Relaxed structures from a DFT study of As on N's site in GaAl7N8 (Cm)

They can include metastable forms and reference structures, such as a clean host or a free molecule. Learned potentials proposed many of the starting structures, and made any amorphous part.

A periodic cell (Al56AsGa8N63, charge +1, atomic moments summing to 0.7 μB), relaxed in r2SCAN:
128
Lattice="-10.0192 -6.2314 0.0014 10.0192 -6.2314 -0.0014 -0.0004 -6.2314 10.7936" pbc="T T T"
Ga -5.004 -9.344 0.003
N -1.903 -9.345 0.007
Al -0.003 -9.344 0.003
N 3.066 -9.339 0.005
Al -5 -6.231 0
N -1.948 -6.231 0
Ga 0.004 -6.23 0.001
N 3.11 -6.231 0.005
Al 5.011 -6.231 0.003
N 8.055 -6.231 0.002
Ga -5.004 -3.117 0.004
N -1.903 -3.117 0.007
Al -0.003 -3.117 0.003
N 3.066 -3.124 0.005
Al -2.51 -10.9 0.904
N 0.61 -10.872 0.912
Al 2.502 -10.885 0.853
Al -7.518 -7.809 0.853
N -4.384 -7.753 0.919
Al -2.495 -7.791 0.903
N 0.622 -7.822 0.918
Al 2.515 -7.782 0.906
N 5.62 -7.756 0.924
Al 7.509 -7.793 0.903
N -4.384 -4.708 0.918
Al -2.495 -4.672 0.903
Al 2.515 -4.68 0.907
N 5.62 -4.705 0.923
N 0.622 -4.639 0.918
N 0.609 -1.589 0.912
N 3.118 -10.868 2.614
N -6.902 -7.826 2.615
N -1.914 -10.893 2.699
Al -0.028 -10.882 2.679
Al -5.006 -7.794 2.685
N -1.877 -7.805 2.694
Al 0.021 -7.796 2.693
N 3.111 -7.782 2.7
Al 5.01 -7.785 2.702
N 8.105 -7.801 2.697
Al -5.005 -4.668 2.685
N -1.877 -4.658 2.694
Al 0.021 -4.666 2.693
N 3.112 -4.681 2.7
Al 5.011 -4.677 2.701
Al -0.028 -1.58 2.679
Al 2.396 -12.463 3.241
N 0.538 -12.463 3.546
N -4.328 -6.231 3.517
Al -2.483 -12.462 3.596
N 0.632 -9.354 3.556
N 5.593 -9.354 3.601
Al 7.498 -9.351 3.588
Al -7.492 -9.349 3.593
N -4.426 -9.34 3.603
Al -2.521 -9.343 3.589
Al 2.528 -9.345 3.592
Al -2.421 -6.231 3.554
N 0.586 -6.231 3.598
Al 2.499 -6.231 3.588
N 5.639 -6.231 3.562
N 0.633 -3.108 3.556
Ga -5.006 -12.462 5.395
N -1.878 -12.462 5.397
Al 0.031 -12.463 5.392
As 3.101 -12.464 5.389
N -6.904 -9.445 5.405
Al -4.998 -9.367 5.404
N -1.949 -9.359 5.387
Ga -0.01 -9.331 5.375
Al 5.022 -9.326 5.402
N 8.07 -9.334 5.386
N 3.116 -9.249 5.404
Ga -4.556 -6.229 5.41
N -1.931 -6.231 5.403
Al -0.002 -6.231 5.394
N 3.06 -6.231 5.382
Ga -0.011 -3.131 5.375
Al -2.49 -14.006 6.307
N 0.587 -14.019 6.341
Al -7.519 -10.959 6.308
N -4.381 -10.882 6.325
Al -2.49 -10.918 6.307
N 0.588 -10.906 6.34
Al 7.583 -10.868 6.334
Al -2.437 -7.825 6.335
N 5.639 -7.811 6.324
N 0.602 -7.749 6.322
Al 2.501 -7.734 6.307
N 0.602 -4.713 6.322
N 5.688 -10.824 6.352
N -4.332 -7.868 6.352
Al 2.435 -14.325 6.477
Al 2.436 -10.6 6.477
Al -5 -14.019 8.101
N -1.903 -14.016 8.106
Al -0.016 -14.019 8.128
Al -10.007 -10.909 8.113
N -6.909 -10.907 8.098
Al -5.001 -10.906 8.101
N -1.902 -10.91 8.105
Al -0.016 -10.906 8.127
Al 5.02 -10.892 8.12
N 8.139 -10.907 8.119
Al -4.999 -7.802 8.121
N -1.88 -7.787 8.12
Al 0.012 -7.785 8.111
N 3.111 -7.786 8.097
N 3.122 -14.077 8.179
N 3.122 -10.849 8.179
Al -2.486 -15.575 9.005
N 0.595 -15.582 9.001
Al 2.496 -15.612 9.038
Al -7.494 -12.463 8.995
N -4.416 -12.462 8.996
Al -2.517 -12.463 8.998
N 0.631 -12.463 8.955
Al 2.525 -12.463 8.999
N 5.601 -12.463 8.99
Al 7.508 -12.463 8.997
N -4.375 -9.356 8.965
Al -2.486 -9.351 9.005
N 0.595 -9.344 9.001
Al 2.496 -9.313 9.038
N 5.644 -9.338 8.963
N 0.633 -6.231 8.961
N -6.913 -12.463 10.788
Ga 10.005 -12.462 10.788

A periodic cell (Al56AsGa8N63, charge +3, atomic moments summing to 2 μB), relaxed in r2SCAN:
128
Lattice="-10.0192 -6.2314 0.0014 10.0192 -6.2314 -0.0014 -0.0004 -6.2314 10.7936" pbc="T T T"
Ga -4.994 -9.35 0.003
N -1.899 -9.349 0.006
Al -0.001 -9.346 0.005
N 3.073 -9.332 0.009
N -6.913 -6.231 0.005
Ga -0.005 -6.231 0.01
N 3.11 -6.231 0.004
Al 5.015 -6.231 0.003
N 8.062 -6.232 0.006
Ga -4.993 -3.111 0.004
N -1.899 -3.114 0.006
Al -0.001 -3.116 0.005
N 3.073 -3.13 0.009
Al 2.505 -10.882 0.846
Al -7.513 -7.813 0.847
Al -2.51 -10.903 0.903
N 0.621 -10.877 0.924
N -4.387 -7.756 0.917
Al -2.494 -7.794 0.896
N 0.621 -7.824 0.916
Al 2.51 -7.776 0.91
N 5.621 -7.754 0.924
Al 7.509 -7.792 0.902
N -4.387 -4.706 0.916
Al -2.495 -4.669 0.896
Al 2.51 -4.686 0.909
N 5.621 -4.708 0.923
N 0.62 -4.638 0.916
N 0.621 -1.585 0.924
N -1.917 -10.897 2.702
Al -0.043 -10.87 2.68
N 3.124 -10.882 2.658
N -6.895 -7.812 2.66
Al -4.983 -7.8 2.682
N -1.878 -7.811 2.688
Al 0.017 -7.793 2.686
N 3.107 -7.783 2.702
Al 5.008 -7.782 2.697
N 8.103 -7.798 2.701
Al -4.982 -4.663 2.682
N -1.879 -4.652 2.689
Al 0.017 -4.67 2.687
N 3.107 -4.679 2.701
Al 5.008 -4.68 2.696
Al -0.043 -1.593 2.68
Al 2.339 -12.463 3.161
N -4.316 -6.232 3.502
Al -2.396 -6.232 3.532
Al -2.5 -12.463 3.592
N 0.546 -12.463 3.569
Al -7.509 -9.363 3.587
N 0.625 -9.352 3.557
N 5.589 -9.351 3.601
N -4.43 -9.343 3.602
Al -2.525 -9.346 3.585
Al 2.511 -9.33 3.585
Al 7.494 -9.348 3.584
N 0.576 -6.232 3.6
Al 2.489 -6.231 3.583
N 5.63 -6.231 3.56
N 0.625 -3.111 3.557
N -1.898 -12.463 5.396
Al -0.011 -12.463 5.395
As 3.205 -12.462 5.386
N -6.91 -9.401 5.401
Al -4.99 -9.367 5.397
N -1.959 -9.366 5.387
Ga -0.03 -9.325 5.363
N 3.11 -9.293 5.399
Al 5.029 -9.327 5.396
N 8.06 -9.328 5.386
Ga -4.415 -6.231 5.39
N -1.952 -6.232 5.403
Al -0.002 -6.231 5.393
N 3.055 -6.231 5.377
Ga 5.011 -6.231 5.388
Ga -0.03 -3.137 5.363
Al -2.509 -14.005 6.31
N 0.578 -14.004 6.333
Al -7.522 -10.966 6.307
N -4.398 -10.879 6.323
Al -2.508 -10.921 6.31
N 0.578 -10.921 6.332
Al 7.598 -10.857 6.341
N 5.681 -10.828 6.347
N -4.338 -7.866 6.349
Al -2.422 -7.838 6.342
N 0.599 -7.758 6.319
N 5.621 -7.815 6.321
Al 2.498 -7.727 6.305
N 0.599 -4.704 6.319
Al 2.361 -14.391 6.521
Al 2.361 -10.533 6.521
Al 0.012 -17.139 8.115
Al -5.003 -14.021 8.103
N -1.912 -14.017 8.103
Al -0.036 -14.012 8.142
N 3.124 -14.048 8.149
N -6.914 -10.899 8.093
Al -5.003 -10.905 8.103
N -1.911 -10.909 8.103
Al -0.035 -10.913 8.142
N 3.123 -10.877 8.148
Al 5.034 -10.899 8.123
N 8.138 -10.908 8.119
Al -4.984 -7.796 8.124
N -1.881 -7.787 8.12
Al 0.012 -7.787 8.115
N 3.105 -7.795 8.092
Al -2.487 -15.577 9.008
N 0.603 -15.574 8.995
Al 2.497 -15.616 9.045
Al -7.495 -12.463 8.995
N -4.425 -12.463 8.995
Al -2.526 -12.463 8.997
N 0.624 -12.463 8.96
Al 2.507 -12.462 9.018
N 5.606 -12.463 8.989
Al 7.515 -12.463 9.005
N -4.379 -9.351 8.961
N 0.603 -9.351 8.995
Al -2.487 -9.349 9.008
Al 2.497 -9.31 9.046
N 5.64 -9.343 8.959
N 0.634 -6.231 8.961
Al -4.997 -12.463 10.793
N -1.955 -12.463 10.79
Ga 10.005 -12.463 10.79

A periodic cell (Al56AsGa8N63, charge +6), relaxed in r2SCAN:
128
Lattice="-10.0192 -6.2314 0.0014 10.0192 -6.2314 -0.0014 -0.0004 -6.2314 10.7936" pbc="T T T"
Ga -0.009 -12.465 0.024
Al 0.014 -9.334 0.019
N -6.914 -6.236 0.022
Al -5.002 -6.246 0.022
N -1.964 -6.232 0.003
Ga -0.024 -6.22 0.028
Al 5.018 -6.229 0.028
N 8.071 -6.229 0.006
N -1.905 -3.112 0.012
Al -0.003 -3.116 0.014
N 3.058 -3.133 0.009
Ga 5.008 -3.127 0.013
N 3.11 -9.343 0.09
Ga -4.947 -3.125 0.07
Al -2.498 -10.904 0.906
N 0.634 -10.862 0.915
Al 2.517 -10.915 0.913
Al -7.509 -7.816 0.881
N -4.388 -7.773 0.926
Al -2.495 -7.8 0.892
N 0.627 -7.818 0.909
Al 2.511 -7.768 0.932
N 5.631 -7.75 0.936
Al 7.52 -7.785 0.912
N -4.388 -4.725 0.942
Al -2.496 -4.67 0.903
Al 2.507 -4.686 0.909
N 5.628 -4.707 0.927
N 0.623 -4.641 0.918
N 0.627 -1.585 0.928
N -1.899 -10.908 2.702
Al -0.024 -10.883 2.691
N 3.118 -10.922 2.728
N -6.886 -7.807 2.728
Al -4.98 -7.813 2.685
N -1.882 -7.812 2.689
Al 0.009 -7.796 2.69
N 3.097 -7.794 2.71
Al 5 -7.787 2.702
N 8.11 -7.796 2.708
Al -4.999 -4.673 2.7
Al -0.002 -4.667 2.669
N 3.106 -4.675 2.728
Al 5.013 -4.696 2.689
N -1.89 -4.647 2.695
Al -0.038 -1.568 2.67
Al 2.383 -12.482 3.285
N -4.342 -6.246 3.515
Al -2.411 -6.231 3.502
N 0.622 -3.107 3.534
Al -2.495 -12.467 3.59
N 0.591 -12.471 3.614
Al -7.532 -9.354 3.569
N -4.421 -9.36 3.597
Al -2.508 -9.358 3.564
N 5.564 -9.357 3.603
N 0.617 -9.349 3.564
Al 2.504 -9.346 3.594
Al 7.453 -9.341 3.559
N 0.568 -6.214 3.608
Al 2.481 -6.246 3.562
N 5.634 -6.238 3.558
Ga 9.855 -9.301 5.231
N 3.069 -6.316 5.348
Ga -4.395 -6.152 5.345
N -1.908 -12.471 5.403
Al -0.019 -12.479 5.404
Al -4.899 -9.461 5.358
N -2.012 -9.357 5.4
N 3.086 -9.366 5.404
Ga -0.03 -9.346 5.363
Al 4.999 -9.339 5.394
N 7.992 -9.336 5.377
Ga 5.038 -6.298 5.367
N -1.988 -6.196 5.411
Al 0.021 -6.181 5.389
N -6.947 -9.303 5.509
As 3.331 -13.769 6.163
Al -2.545 -14 6.314
N 0.521 -14.027 6.349
Al -7.367 -11.108 6.298
N 0.591 -10.951 6.324
N -4.423 -10.921 6.334
Al -2.511 -10.942 6.318
N -4.684 -7.808 6.312
Al -2.288 -7.806 6.328
Al 2.476 -7.802 6.311
N 5.596 -7.843 6.333
N 0.552 -7.726 6.322
N 5.622 -10.844 6.358
Al 7.533 -10.827 6.366
N 0.711 -4.563 6.358
Al 2.38 -10.648 6.474
Al 1.535 -15.35 7.047
N 3.097 -14.083 8.015
N -1.977 -14.01 8.118
N -6.919 -10.885 8.092
Al -4.979 -10.93 8.122
N -1.93 -10.914 8.102
Al -0.048 -10.895 8.133
N 3.106 -10.932 8.111
Al 5.004 -10.906 8.135
N 8.13 -10.896 8.121
N -1.929 -7.784 8.117
Al 0.005 -7.791 8.136
N 3.081 -7.805 8.093
Al 4.994 -7.803 8.109
Al -0.154 -13.894 8.155
Al 9.985 -10.956 8.153
Al -4.91 -7.811 8.224
N 0.716 -15.532 8.846
Al -2.532 -15.572 9.02
Al -7.506 -12.497 9.027
N -4.458 -12.475 9.009
Al -2.566 -12.453 9.022
N 5.6 -12.463 9.005
Al 7.508 -12.452 9.027
N 0.602 -12.441 8.971
Al 2.466 -12.445 9.024
N -4.393 -9.377 8.988
Al -2.483 -9.366 9.026
N 0.585 -9.35 8.995
N 5.609 -9.358 8.964
Al 2.484 -9.336 9.036
N 0.625 -6.232 8.972
Al 2.636 -15.666 9.174
N -1.871 -15.583 10.776
N 3.109 -12.481 10.779

A periodic cell (Al56AsGa8N63, charge +5, atomic moments summing to 0.6 μB), relaxed in r2SCAN:
128
Lattice="-10.0192 -6.2314 0.0014 10.0192 -6.2314 -0.0014 -0.0004 -6.2314 10.7936" pbc="T T T"
Al 0.01 -9.342 0.008
N -6.92 -6.242 0.02
Al -5.008 -6.245 0.016
N -1.97 -6.233 0.005
Ga -0.027 -6.225 0.03
N 3.102 -6.246 0.023
Al 5.007 -6.234 0.025
N 8.058 -6.234 0
Ga 9.998 -6.233 0.011
N -1.914 -3.11 0.003
Al -0.013 -3.118 0.01
N 3.051 -3.142 0.005
Ga 5 -3.132 0.008
N 3.1 -9.375 0.147
Ga -4.965 -3.122 0.052
Al -2.503 -10.91 0.905
N 0.623 -10.874 0.924
Al 2.507 -10.94 0.943
Al -7.527 -7.82 0.86
N -4.389 -7.776 0.913
Al -2.497 -7.808 0.883
N 0.624 -7.825 0.913
N 5.622 -7.754 0.94
Al 7.511 -7.787 0.911
N -4.391 -4.722 0.93
Al -2.502 -4.666 0.895
Al 2.498 -4.691 0.911
N 5.623 -4.71 0.928
N 0.614 -4.639 0.922
N 0.61 -1.588 0.927
Al 2.511 -7.779 0.951
N -1.902 -10.917 2.704
Al -0.021 -10.902 2.697
N -6.892 -7.833 2.67
Al -4.983 -7.817 2.668
N -1.877 -7.829 2.679
Al 0.014 -7.812 2.685
N 3.094 -7.799 2.739
Al 4.997 -7.791 2.708
N 8.106 -7.792 2.708
Al -4.992 -4.671 2.691
Al -0.002 -4.662 2.676
N 3.097 -4.686 2.728
Al 5.002 -4.701 2.689
N -1.886 -4.64 2.685
Al -0.038 -1.572 2.683
N 3.125 -10.942 2.751
Al 2.423 -12.514 3.332
Al -7.547 -9.364 3.54
N -4.312 -6.247 3.476
Al -2.392 -6.236 3.463
Al -2.508 -12.469 3.595
N 0.607 -12.483 3.625
N -4.426 -9.362 3.592
Al -2.513 -9.366 3.561
N 0.616 -9.365 3.568
Al 2.504 -9.362 3.607
N 5.575 -9.36 3.608
Al 7.472 -9.339 3.573
N 0.553 -6.227 3.6
Al 2.47 -6.246 3.583
N 5.62 -6.238 3.568
N 0.611 -3.109 3.557
Ga 9.913 -9.325 5.315
Ga -4.269 -6.117 5.312
N -1.919 -12.463 5.403
Al -0.03 -12.478 5.41
Al -4.917 -9.456 5.356
N -2.018 -9.358 5.396
Ga -0.033 -9.356 5.367
N 3.083 -9.365 5.42
Al 4.999 -9.335 5.397
N 8.017 -9.324 5.383
N 3.042 -6.264 5.38
Ga 5.01 -6.272 5.382
N -2.021 -6.199 5.396
Al 0.005 -6.195 5.381
N -6.948 -9.23 5.459
As 3.47 -13.581 5.703
Al -2.544 -13.997 6.313
Al -7.501 -11.069 6.346
N 0.587 -10.952 6.329
N -4.428 -10.903 6.339
Al -2.522 -10.938 6.322
N -4.7 -7.77 6.279
Al -2.293 -7.81 6.327
Al 2.469 -7.788 6.314
N 5.588 -7.83 6.328
N 0.542 -7.74 6.316
N 0.64 -4.629 6.327
N 0.484 -14.007 6.372
N 5.634 -10.833 6.358
Al 7.554 -10.802 6.379
Al 2.379 -10.658 6.491
Al 1.88 -14.917 7.042
Al -0.007 -17.142 8.128
N -2 -14.013 8.122
N -6.933 -10.884 8.112
Al -5.007 -10.915 8.125
N -1.937 -10.91 8.103
Al -0.054 -10.905 8.139
N 3.095 -10.947 8.129
Al 4.995 -10.92 8.133
N 8.133 -10.897 8.127
N -1.926 -7.782 8.109
Al 0 -7.785 8.134
N 3.076 -7.81 8.096
Al 4.989 -7.803 8.108
N 3.076 -14.123 8.247
Al 4.973 -14.036 8.211
Al -0.172 -13.937 8.177
N 0.678 -15.531 8.894
Al -2.54 -15.581 9.023
Al -7.514 -12.495 9.025
N -4.466 -12.469 9.004
N 0.583 -12.451 8.976
Al 2.462 -12.49 9.049
N 5.588 -12.475 8.999
Al 7.493 -12.456 9.015
Al -2.573 -12.45 9.02
N -4.401 -9.358 8.969
Al -2.506 -9.355 9.015
N 0.579 -9.35 8.993
N 5.598 -9.365 8.96
Al 2.479 -9.348 9.035
N 0.618 -6.222 8.963
Al 2.572 -15.681 9.234
N -1.883 -15.59 10.781

A periodic cell (Al28AsGa4N31, charge +6), relaxed in r2SCAN:
64
Lattice="-5.0094 -6.2314 -5.3961 5.0094 -6.2314 5.3961 -5.0098 -6.2314 5.3975" pbc="T T T"
Al -3.473 -6.243 -3.246
Al -5.163 -7.924 -2.606
N -4.373 -9.368 -1.805
N -4.637 -6.242 -1.837
Al -2.5 -9.368 -1.742
Al -2.504 -3.115 -1.742
As -1.617 -6.242 -1.473
N -1.943 -12.473 0.015
N -1.855 -9.375 0.04
N -6.9 -9.299 0.002
Ga -4.964 -9.339 0.001
Al -4.992 -6.244 0.017
N -1.858 -3.11 0.04
N -6.905 -12.472 0.059
Al 0.051 -9.398 0.064
Al 0.048 -3.083 0.064
Al -7.349 -10.831 0.801
N -4.412 -10.937 0.928
Al -2.527 -10.947 0.898
N -4.368 -7.747 0.943
N 0.655 -7.888 0.99
N 0.652 -4.595 0.987
N 0.734 -10.992 1.07
Al -2.57 -8.063 1.095
Al -2.572 -4.423 1.095
N 0.735 -1.492 1.07
Al -4.892 -14.13 2.688
N -2.014 -14.06 2.712
N -2.015 -10.887 2.713
Al -4.894 -10.817 2.686
N -6.918 -13.916 2.752
N -6.917 -11.028 2.754
Al -0.155 -10.793 2.788
Al -5.006 -7.77 2.75
N -1.877 -7.804 2.757
Al 0.023 -7.784 2.761
N -1.878 -4.681 2.756
Al 0.023 -4.698 2.76
N -4.641 -12.473 3.636
Al -2.328 -12.474 3.603
Al -2.539 -9.345 3.649
N 0.633 -9.348 3.591
N -4.365 -6.24 3.596
Al -2.492 -6.242 3.619
N 0.61 -6.24 3.623
Al 2.505 -6.242 3.607
N -4.415 -15.627 3.662
Al -2.534 -15.6 3.65
N -4.42 -9.32 3.661
N -1.992 -12.472 5.446
N -1.894 -9.417 5.396
Ga 0.042 -9.376 5.397
Al 0.035 -6.243 5.405
Ga 4.971 -6.243 5.354
Ga -4.385 -12.475 5.559
Al -2.339 -7.883 6.194
N 0.638 -10.969 6.337
N 0.597 -7.779 6.325
Al 2.482 -7.768 6.293
Al -2.438 -14.072 6.39
Al -2.44 -10.874 6.39
N -1.873 -14.057 8.149
N -1.874 -10.89 8.149
Al 0.004 -10.942 8.145

A periodic cell (Al56AsGa8N63, charge +6), relaxed in r2SCAN:
128
Lattice="-10.0192 -6.2314 0.0014 10.0192 -6.2314 -0.0014 -0.0004 -6.2314 10.7936" pbc="T T T"
N -1.878 -9.376 0.011
N -6.907 -6.232 0.021
N 8.049 -6.232 -0.002
N -1.878 -3.088 0.011
Al 0.017 -3.104 0
Al 2.638 -10.798 0.729
Al -7.378 -7.898 0.731
Al -2.548 -10.909 0.897
N -4.394 -7.769 0.879
Al -2.483 -7.801 0.871
N 0.615 -7.837 0.907
Al 2.501 -7.753 0.884
Al 7.471 -7.787 0.896
N 5.597 -7.745 0.914
N -4.394 -4.695 0.879
Al -2.483 -4.663 0.871
Al 2.501 -4.711 0.884
N 5.597 -4.719 0.913
N 0.614 -4.626 0.907
N 0.72 -10.986 1.024
N 0.72 -1.48 1.022
Al 1.533 -12.464 2.063
Al -4.939 -7.867 2.615
Al -4.939 -4.598 2.615
N 3.069 -11.011 2.676
N -1.998 -10.887 2.696
N -1.921 -7.819 2.684
Al 0.01 -7.836 2.658
N 3.059 -7.803 2.69
Al 4.975 -7.769 2.685
N 8.021 -7.809 2.694
N -6.951 -7.684 2.677
N 3.06 -4.662 2.69
Al 4.976 -4.696 2.684
N -1.921 -4.645 2.684
Al 0.01 -4.629 2.658
Al -0.176 -10.814 2.768
Al 9.843 -7.882 2.767
N 0.455 -12.464 3.523
Al -2.555 -12.463 3.599
Al -7.554 -9.36 3.594
N 0.596 -9.35 3.57
N -4.465 -9.346 3.582
Al -2.569 -9.348 3.6
Al 2.465 -9.336 3.594
N 5.554 -9.35 3.581
Al 7.45 -9.348 3.599
N -4.807 -6.233 3.593
Al -1.978 -6.231 3.567
N 0.437 -6.232 3.599
Al 2.44 -6.232 3.575
N 5.581 -6.232 3.554
N 0.596 -3.115 3.57
As 3.315 -12.462 3.899
N -1.914 -12.464 5.38
Al -0.025 -12.463 5.367
Al -5.007 -9.365 5.385
N -1.968 -9.377 5.38
N 3.101 -9.356 5.364
N -6.919 -9.339 5.365
Ga -0.041 -9.345 5.395
Al 5.013 -9.33 5.384
N 8.051 -9.319 5.379
Ga 9.978 -9.35 5.394
Ga -4.284 -6.232 5.435
N -2.028 -6.232 5.416
N 3.001 -6.233 5.363
Ga 4.974 -6.232 5.381
Al 0.032 -6.232 5.458
Al -2.528 -13.993 6.299
N 0.616 -13.97 6.296
N 0.616 -10.956 6.296
Al -7.518 -10.931 6.297
N -4.42 -10.879 6.297
Al -2.528 -10.934 6.299
N 5.655 -10.832 6.316
N -4.364 -7.863 6.316
N 0.598 -7.773 6.323
Al 2.501 -7.765 6.296
N 5.599 -7.816 6.295
N 0.598 -4.69 6.323
Al 2.404 -14.271 6.428
Al 7.573 -10.81 6.361
Al 2.404 -10.654 6.429
Al -2.446 -7.885 6.362
Al 0.013 -17.13 8.11
N -1.904 -14.021 8.084
Al -0.024 -14.008 8.111
N 3.128 -14.009 8.068
N -6.909 -10.892 8.084
Al -4.998 -10.902 8.078
N -1.904 -10.906 8.084
Al -0.024 -10.918 8.112
N 3.128 -10.917 8.069
Al 5.033 -10.91 8.09
N 8.146 -10.908 8.116
Al -4.986 -7.785 8.091
N -1.874 -7.787 8.117
Al 0.013 -7.797 8.11
N 3.11 -7.804 8.084
Al 5.022 -7.794 8.077
N 0.624 -12.463 8.946
N 5.652 -9.352 8.926
N -4.368 -9.344 8.927
Al -2.473 -15.576 8.994
N 0.611 -15.578 9.001
Al 2.505 -15.572 8.969
Al -7.488 -12.463 8.953
N -4.426 -12.463 8.969
Al -2.516 -12.463 8.97
Al 2.505 -12.463 8.983
N 5.602 -12.463 8.974
Al 7.499 -12.463 8.98
Al -2.473 -9.35 8.994
Al 2.504 -9.355 8.97
N 0.61 -9.348 9.002
N 0.644 -6.232 8.952
N 3.101 -15.501 10.74
N 3.101 -9.427 10.741
Ga 5.061 -9.394 10.739
Ga -4.958 -9.301 10.741
Ga -0.077 -6.231 10.703
Al 0.015 -15.586 10.79
Al -4.952 -12.463 10.753
N -1.963 -12.463 10.78
Ga -0.01 -12.462 10.772
N 3.095 -12.464 10.768
Al 4.995 -12.463 10.77

A periodic cell (Al28AsGa4N31, charge +6), relaxed in r2SCAN:
64
Lattice="-5.0094 -6.2314 -5.3961 5.0094 -6.2314 5.3961 -5.0098 -6.2314 5.3975" pbc="T T T"
Al -5.001 -7.833 -2.719
Al -2.646 -6.234 -2.136
N -4.413 -9.363 -1.838
Al -2.517 -9.356 -1.828
N -4.445 -6.236 -1.817
Al -2.496 -3.133 -1.84
Al -7.324 -9.326 -1.61
N -1.848 -9.326 -0.06
Ga -4.936 -9.371 0.022
Al -5.008 -6.254 -0.024
N -6.87 -9.35 0.101
N -1.952 -3.205 0.089
As -2.274 -4.969 0.746
N -4.349 -10.962 0.92
Al -7.465 -10.921 0.899
Al -2.469 -10.9 0.869
N 0.672 -10.865 0.882
N 0.66 -7.842 0.887
N -4.35 -7.729 0.915
N 0.616 -4.642 0.914
N 0.586 -1.59 0.903
Al -2.554 -8.048 1.034
N -1.941 -14.112 2.633
Al -0.006 -10.889 2.633
N -1.924 -4.642 2.587
N -6.935 -14.027 2.672
Al -5.092 -13.926 2.734
N -6.882 -10.923 2.722
Al -4.98 -10.893 2.687
N -1.884 -10.913 2.657
Al -4.996 -7.801 2.72
N -1.861 -7.807 2.692
Al 0.032 -7.791 2.663
Al 0.072 -4.692 2.702
N -4.31 -15.589 3.466
N -4.365 -12.452 3.541
Al -2.447 -12.461 3.543
N 0.644 -9.357 3.495
N -4.336 -6.262 3.549
Al 2.491 -6.229 3.546
N -4.414 -9.357 3.59
Al -2.522 -9.387 3.573
Al -2.472 -6.282 3.599
N 0.595 -6.25 3.582
Ga -0.094 -9.311 5.2
N 3.139 -6.137 5.296
Al -4.951 -15.589 5.366
Ga -4.586 -12.476 5.383
N -1.9 -12.469 5.382
Al -4.942 -9.352 5.378
N -1.963 -9.361 5.37
Ga -4.931 -6.204 5.369
N -1.861 -6.246 5.387
Al 0.043 -6.233 5.382
Al -2.521 -7.799 6.242
Al 2.714 -7.595 6.195
Al -2.463 -10.897 6.292
N 0.749 -10.882 6.332
N 0.718 -7.854 6.34
Al -2.43 -14.029 6.357
Al 1.523 -9.343 7.155
N -1.874 -14.03 8.139
N -1.901 -10.903 8.065
Al -0.068 -11.026 8.174

A periodic cell (Al56AsGa8N63, charge +6), relaxed in r2SCAN:
128
Lattice="-10.0192 -6.2314 0.0014 10.0192 -6.2314 -0.0014 -0.0004 -6.2314 10.7936" pbc="T T T"
Ga -0.008 -12.448 0.02
N -1.903 -9.345 -0.001
Al -4.991 -6.224 0.003
Ga -0.015 -6.243 0.03
Al 5.032 -6.232 0.013
Ga -4.997 -3.108 0.001
Al 0.017 -3.114 0.027
Ga -4.927 -9.347 0.062
N 3.124 -3.129 0.104
Al -2.488 -10.905 0.904
N 0.639 -10.869 0.918
Al 2.523 -10.887 0.854
Al -7.49 -7.784 0.904
Al -2.486 -7.786 0.9
N 0.636 -7.821 0.91
Al 2.523 -7.78 0.902
N 5.637 -7.759 0.916
Al 7.527 -7.788 0.895
N -4.377 -7.737 0.932
N -4.382 -4.697 0.91
Al -2.488 -4.663 0.889
Al 2.52 -4.701 0.937
N 5.647 -4.717 0.929
N 0.634 -4.639 0.905
N 0.644 -1.587 0.912
Al -4.998 -10.906 2.694
N -1.887 -10.893 2.701
Al -0.021 -10.885 2.658
N 3.14 -10.892 2.697
N -6.887 -7.78 2.717
Al -4.982 -7.79 2.695
N -1.881 -7.802 2.695
Al 0.008 -7.774 2.658
N 3.127 -7.782 2.715
Al 5.034 -7.774 2.687
N 8.132 -7.785 2.693
Al -4.968 -4.656 2.675
N -1.885 -4.657 2.687
Al 0.01 -4.664 2.689
N 3.121 -4.665 2.702
Al -0.014 -1.584 2.685
Al 2.401 -12.45 3.257
N 0.648 -9.345 3.512
Al 2.519 -9.337 3.536
N -4.363 -6.22 3.537
Al -2.424 -6.228 3.544
Al 2.498 -6.208 3.544
N 5.66 -6.224 3.543
Al -2.478 -12.454 3.575
N 0.609 -12.443 3.611
Al -7.504 -9.352 3.586
N -4.426 -9.339 3.598
Al -2.54 -9.347 3.555
N 5.597 -9.343 3.595
Al 7.515 -9.338 3.57
N 0.593 -6.239 3.601
N 0.63 -3.109 3.559
Ga -0.116 -9.303 5.201
N 3.107 -6.131 5.318
Al -0.021 -12.48 5.376
Ga -4.947 -12.405 5.351
N -1.888 -12.441 5.403
N -1.973 -9.354 5.387
N -6.913 -9.33 5.391
Al -5.005 -9.349 5.381
Al 5.101 -9.334 5.376
N 8.044 -9.328 5.39
Ga -4.574 -6.242 5.374
N -1.923 -6.249 5.407
Al 0.005 -6.217 5.379
Ga -0.032 -3.125 5.362
N 3.057 -9.414 5.481
As 2.729 -11.174 6.156
Al 2.715 -7.592 6.218
Al -2.516 -14 6.301
N 0.614 -13.957 6.321
Al -7.521 -10.895 6.297
Al -2.529 -10.911 6.305
N 5.62 -10.862 6.32
Al 7.581 -10.879 6.32
N -4.398 -10.849 6.322
N -4.404 -7.831 6.327
Al -2.491 -7.814 6.327
N 5.577 -7.801 6.303
N 0.602 -4.71 6.319
N 0.742 -10.877 6.352
N 0.701 -7.843 6.354
Al 2.396 -14.301 6.473
Al 1.488 -9.332 7.174
N 3.077 -10.876 7.999
N 3.053 -7.873 8.043
Al -0.009 -17.115 8.11
Al -4.98 -14.021 8.096
N -1.929 -14.016 8.089
Al -0.044 -14.035 8.125
N 3.12 -14.018 8.108
N -6.922 -10.91 8.081
Al -5.018 -10.901 8.096
N -1.918 -10.914 8.092
Al 5.091 -10.909 8.112
N 8.107 -10.902 8.106
Al -4.996 -7.795 8.119
N -1.925 -7.783 8.106
Al -0.098 -11.025 8.206
Al -0.098 -7.671 8.171
N 0.693 -9.36 8.878
Al -2.497 -15.573 9.009
N 0.598 -15.571 8.985
Al 2.493 -15.607 9.027
N -4.451 -12.468 8.983
Al -2.552 -12.478 9.001
N 0.627 -12.498 8.972
Al 2.494 -12.51 9.031
N 5.585 -12.461 8.988
Al -7.515 -12.447 9.002
Al 7.49 -12.445 9.013
N -4.396 -9.351 8.95
Al -2.52 -9.352 9.005
N 5.591 -9.346 8.967
N 0.624 -6.204 8.969
Al 2.696 -9.325 9.188
Al 0.002 -15.573 10.792
N 3.072 -15.564 10.791
N -6.906 -12.472 10.786
N -1.955 -12.458 10.78
N 8.073 -12.462 10.788
N 3.121 -12.448 10.782
N -1.866 -9.341 10.766
